Relaxed point defects in Cd3Te2Se (Cc)

Each is one defect in a periodic cell, named by the atoms that it adds and removes. Nearby atoms may have rearranged, and its site needn't be the most stable one. Unless it was free, the lattice is the bulk crystal's, which may come from another functional.

Cd in place of one Te atom (Cd25Se8Te15, charge -4), relaxed in r2SCAN+rVV10:
48
Lattice="-6.495 6.7655 7.3554 -6.495 -6.7655 7.3554 9.12 6.7655 7.3646" pbc="T T T"
Cd -1.295 -1.11 3.603
Cd -1.335 3.202 3.739
Se -2.542 1.037 4.728
Te 1.319 3.405 4.728
Cd -5.963 -5.527 7.139
Cd -2.896 0.943 7.485
Cd 1.288 3.452 7.521
Cd -6.462 3.66 7.542
Cd 5.368 5.63 7.488
Cd -6.257 -1.179 7.57
Cd -3.501 -4.266 8.026
Se -3.76 -1.44 8.346
Te -0.08 1.121 8.287
Te 4.007 3.31 8.326
Te -3.749 3.547 8.288
Se 7.849 5.843 8.288
Se 0.233 5.675 8.415
Cd -4.275 6.448 8.653
Cd -3.534 8.16 10.706
Cd -3.989 -1.047 10.963
Cd 0.063 1.165 11.081
Cd 4.073 3.274 11.148
Cd -4.06 3.359 11.089
Cd 0.055 5.783 11.05
Cd 0.042 10.049 11.075
Cd -7.731 1.162 11.204
Cd 4.095 7.923 11.203
Se 2.605 1.146 11.826
Te -9.046 -1.213 12.007
Te -1.296 -1.131 12.013
Te -1.312 3.464 11.988
Te 2.693 10.242 12.042
Se -5.151 1.111 12.057
Te 2.709 5.612 12.073
Te -5.134 5.774 12.068
Se -1.155 7.895 12.097
Te -8.988 3.458 12.224
Cd -8.426 0.276 14.611
Cd -1.13 7.784 14.737
Cd -5.18 1.153 14.788
Cd -1.277 3.565 14.817
Cd -5.127 5.57 14.865
Te 1.37 3.294 15.627
Te -2.511 1.183 15.719
Te -6.64 3.383 15.66
Se -2.548 5.725 15.663
Te 1.511 7.946 15.729
Cd -2.521 5.796 18.34

Cd in place of one Te atom (Cd25Se8Te15, charge -1, atomic moments summing to 0.5 μB), relaxed in r2SCAN+rVV10:
48
Lattice="-6.495 6.7655 7.3554 -6.495 -6.7655 7.3554 9.12 6.7655 7.3646" pbc="T T T"
Cd -1.264 -0.947 3.578
Cd -1.261 3.446 3.928
Te 1.516 3.051 4.365
Se -2.53 1.17 4.599
Cd -2.615 1.08 7.247
Cd 1.353 3.408 7.163
Cd 5.338 5.653 7.43
Cd -2.756 -3.107 7.48
Cd -6.39 -1.117 7.502
Cd -6.581 3.556 7.5
Te 0.029 1.153 8.236
Cd -2.523 5.741 8.174
Te 3.957 3.352 8.261
Se 0.16 5.53 8.293
Se 7.84 5.791 8.277
Se -3.9 -0.922 8.379
Te -3.915 3.295 8.367
Cd -3.206 7.22 10.597
Cd 0.059 1.169 11.042
Cd 0.167 5.681 10.969
Cd -3.969 -1.186 11.054
Cd 3.975 3.26 11.08
Cd 4.064 7.943 11.142
Cd 0.005 10.039 11.095
Cd -4.027 3.176 11.177
Cd -7.718 1.087 11.253
Se 2.589 1.13 11.843
Te -1.27 -1.132 11.968
Te -8.991 3.506 11.985
Te -1.293 3.455 11.977
Te -5.125 5.638 12.002
Te 2.758 5.613 12.043
Te 2.663 10.217 12.034
Se -5.176 0.971 12.064
Se -1.067 7.801 12.054
Te -9.088 -1.063 12.436
Cd 2.554 1.18 14.516
Cd -5.234 0.989 14.731
Cd -1.273 7.765 14.722
Cd -1.334 3.541 14.796
Cd -5.048 5.61 14.836
Cd -10.535 1.366 15.439
Te -6.505 3.335 15.639
Te -2.566 1.158 15.68
Te 1.276 3.426 15.784
Se -2.551 5.685 15.764
Te 1.34 7.922 15.782
Cd -2.48 5.76 18.464

Cd in place of one Te atom (Cd25Se8Te15, charge -3, atomic moments summing to 0.5 μB), relaxed in r2SCAN+rVV10:
48
Lattice="-6.495 6.7655 7.3554 -6.495 -6.7655 7.3554 9.12 6.7655 7.3646" pbc="T T T"
Cd -1.323 -1.116 3.658
Cd -1.359 3.332 3.871
Te 1.396 3.313 4.584
Se -2.523 1.073 4.71
Cd -6.212 -5.493 7.284
Cd -2.819 0.896 7.434
Cd 1.277 3.399 7.373
Cd -6.503 3.626 7.529
Cd 5.308 5.592 7.463
Cd -6.271 -1.124 7.573
Cd -1.908 6.939 7.756
Cd -3.663 -4.224 7.934
Te -3.772 3.433 8.248
Se -3.775 -1.399 8.338
Te -0.041 1.098 8.283
Te 3.951 3.295 8.335
Se 7.774 5.788 8.33
Se 0.377 5.683 8.386
Cd -4.479 6.326 8.52
Cd -3.395 8.04 10.573
Cd -3.963 -1.043 10.962
Cd -4.019 3.331 11.048
Cd 0.123 5.769 11.038
Cd 0.078 10.085 10.985
Cd 0.104 1.161 11.091
Cd -7.719 1.179 11.212
Cd 4.055 3.261 11.162
Cd 4.103 7.948 11.199
Se 2.613 1.149 11.926
Te -5.083 5.798 11.943
Te -1.277 -1.138 11.988
Se -5.135 1.111 12.026
Te -1.284 3.475 11.958
Se -1.101 7.907 12.036
Te 2.701 10.264 12.028
Te 2.749 5.626 12.083
Te -9.031 -1.086 12.264
Te -9.018 3.427 12.288
Cd -5.09 1.195 14.733
Cd -1.192 7.793 14.691
Cd -1.304 3.594 14.781
Cd -5.078 5.583 14.783
Te -6.629 3.387 15.56
Te -2.461 1.194 15.714
Te 1.303 3.415 15.739
Se -2.549 5.737 15.713
Te 1.432 7.95 15.74
Cd -2.461 5.827 18.416

One interstitial Cd atom (Cd49Se16Te32, charge +2), relaxed in r2SCAN+rVV10:
97
Lattice="5.1825 0 -14.7155 -15.615 0 -0.0092 -7.8075 13.5311 -0.0046" pbc="T T T"
Cd -10.189 5.408 -14.671
Cd -10.298 10.277 -14.713
Cd -2.896 10.278 -14.678
Cd -14.308 12.52 -14.715
Cd -6.54 3.509 -14.616
Cd 1.224 3.49 -14.612
Cd -2.502 5.6 -14.604
Cd -6.409 12.409 -14.6
Te -11.672 7.855 -13.775
Te -15.671 10.078 -13.777
Te -0.008 1.123 -13.697
Te -7.848 1.185 -13.698
Te -11.738 3.314 -13.704
Te -3.9 3.318 -13.7
Se -7.777 5.68 -13.696
Se -0.006 5.653 -13.701
Te -3.895 7.873 -13.699
Te -7.729 10.086 -13.7
Se -11.73 12.418 -13.688
Se -3.907 12.475 -13.694
Cd -13 10.173 -12.805
Cd -7.81 5.716 -11.028
Cd -0.034 5.712 -11.043
Cd -3.935 12.503 -11.026
Cd -7.705 1.149 -10.89
Cd 0.124 1.145 -10.886
Cd -11.742 3.234 -10.896
Cd -3.934 3.263 -10.895
Cd -11.536 7.776 -10.859
Cd -3.806 7.89 -10.885
Cd -15.755 10.009 -10.853
Cd -7.82 10.003 -10.896
Cd -11.663 12.607 -10.913
Se -5.212 1.112 -10.003
Se 2.621 1.076 -10.02
Te -9.091 3.427 -10.03
Te -1.279 3.413 -10.027
Te -13.024 5.588 -10.035
Te -5.188 5.615 -10.024
Se -9.059 7.838 -10.025
Se -1.293 7.812 -10.029
Te -12.974 10.159 -9.963
Te -5.169 10.187 -10.033
Te -16.906 12.402 -10.04
Te -9.048 12.374 -10.021
Cd -13.026 1.018 -7.368
Cd -16.954 7.773 -7.372
Cd -9.111 7.754 -7.358
Cd -5.208 1.053 -7.333
Cd -9.14 3.51 -7.225
Cd -1.33 3.504 -7.224
Cd -12.879 5.604 -7.22
Cd -5.091 5.625 -7.214
Cd -5.239 10.273 -7.229
Cd -16.819 12.398 -7.223
Cd -8.985 12.417 -7.205
Cd -13.052 10.28 -6.971
Te -10.394 1.144 -6.373
Te -14.285 3.331 -6.374
Se -10.388 5.672 -6.351
Se -2.583 5.667 -6.359
Te -14.312 7.874 -6.378
Te -6.484 7.91 -6.365
Te -18.187 10.097 -6.391
Te -10.348 10.095 -6.375
Se -6.48 12.441 -6.364
Se -14.311 12.479 -6.356
Te -2.581 1.145 -6.348
Te -6.487 3.345 -6.35
Cd -10.421 5.728 -3.697
Cd -2.633 5.704 -3.711
Cd -14.31 12.525 -3.687
Cd -6.535 12.52 -3.717
Cd -10.292 1.152 -3.575
Cd -14.336 3.233 -3.581
Cd -6.541 3.245 -3.553
Cd -14.176 7.873 -3.561
Cd -6.403 7.86 -3.566
Cd -18.256 9.996 -3.602
Cd -10.446 10.01 -3.561
Cd -2.488 1.124 -3.545
Te -15.586 10.183 -2.761
Te -19.496 12.376 -2.762
Se -7.799 1.07 -2.678
Se 0.019 1.081 -2.684
Te -11.688 3.422 -2.69
Te -3.882 3.406 -2.683
Te -15.604 5.615 -2.717
Te -7.796 5.6 -2.681
Se -11.68 7.84 -2.689
Se -3.883 7.833 -2.719
Te -7.761 10.183 -2.716
Te -11.685 12.371 -2.685
Cd -15.641 1.027 -0.052
Cd -19.577 7.682 -0.113
Cd -7.781 1.083 -0.043
Cd -11.702 7.764 -0.041

One Cd vacancy (Cd47Se16Te32, charge -2), relaxed in r2SCAN+rVV10:
95
Lattice="5.1825 0 -14.7155 -15.615 0 -0.0092 -7.8075 13.5311 -0.0046" pbc="T T T"
Cd -10.54 1.174 -14.673
Cd -6.592 7.664 -14.683
Cd -14.154 7.785 -14.677
Cd -6.599 3.634 -14.556
Cd -2.46 5.635 -14.573
Cd -2.635 10.284 -14.59
Cd -14.228 12.423 -14.576
Cd -6.41 12.375 -14.572
Cd 1.42 3.513 -14.54
Cd -10.561 10.143 -14.541
Te -11.506 7.635 -13.869
Te -7.815 1.176 -13.753
Te -11.531 3.617 -13.825
Se -8.029 5.675 -13.829
Te -15.573 10.078 -13.751
Te -7.81 10.083 -13.762
Te 0.03 1.164 -13.737
Te -3.895 3.34 -13.745
Se 0.046 5.683 -13.732
Te -3.908 7.91 -13.737
Se -11.699 12.426 -13.731
Se -3.883 12.466 -13.729
Cd -7.83 5.737 -11.234
Cd -11.778 3.232 -11.104
Cd 0.009 5.742 -11.072
Cd -11.597 7.882 -11.118
Cd -11.748 12.491 -11.068
Cd -3.934 12.506 -11.067
Cd -7.864 9.986 -10.964
Cd 0.106 1.123 -10.925
Cd -7.715 1.162 -10.947
Cd -3.947 3.26 -10.936
Cd -3.798 7.884 -10.925
Cd -15.644 10.021 -10.946
Te -9.113 3.449 -10.093
Te -12.975 5.614 -10.076
Te -5.222 5.617 -10.054
Se -9.105 7.818 -10.079
Te -12.974 10.151 -10.068
Te -5.195 10.186 -10.05
Te -16.902 12.387 -10.057
Se -5.198 1.082 -10.048
Se 2.617 1.09 -10.043
Te -1.279 3.428 -10.047
Se -1.285 7.847 -10.045
Te -9.1 12.372 -10.049
Cd -13.034 1.044 -7.383
Cd -5.22 1.021 -7.378
Cd -16.92 7.78 -7.384
Cd -9.124 7.775 -7.43
Cd -9.144 3.517 -7.298
Cd -12.896 5.635 -7.274
Cd -13.047 10.251 -7.254
Cd -1.32 3.517 -7.234
Cd -5.081 5.631 -7.237
Cd -5.244 10.28 -7.236
Cd -16.801 12.394 -7.24
Cd -8.996 12.395 -7.231
Te -10.387 1.148 -6.368
Te -2.584 1.146 -6.353
Te -6.486 3.337 -6.365
Se -10.386 5.681 -6.365
Te -6.496 7.908 -6.359
Te -18.191 10.098 -6.366
Te -10.375 10.089 -6.368
Se -14.286 12.436 -6.363
Te -14.28 3.352 -6.338
Se -2.578 5.681 -6.345
Te -14.298 7.896 -6.335
Se -6.485 12.457 -6.347
Cd -10.433 5.742 -3.687
Cd -2.439 5.748 -3.656
Cd -14.33 12.474 -3.676
Cd -6.529 12.55 -3.661
Cd -10.3 1.156 -3.541
Cd -2.469 1.161 -3.518
Cd -6.505 3.255 -3.542
Cd -14.425 3.413 -3.505
Cd -14.277 7.74 -3.496
Cd -6.346 7.9 -3.53
Cd -18.228 9.999 -3.538
Cd -10.456 9.985 -3.546
Se -7.778 1.079 -2.684
Se 0.038 1.124 -2.655
Te -11.697 3.431 -2.678
Te -3.855 3.457 -2.671
Te -7.783 5.626 -2.684
Se -11.711 7.838 -2.669
Se -3.853 7.826 -2.663
Te -15.564 10.161 -2.673
Te -7.774 10.197 -2.695
Te -19.49 12.381 -2.691
Te -11.673 12.387 -2.688
Te -15.622 5.619 -2.341
Cd -7.801 1.01 -0.007
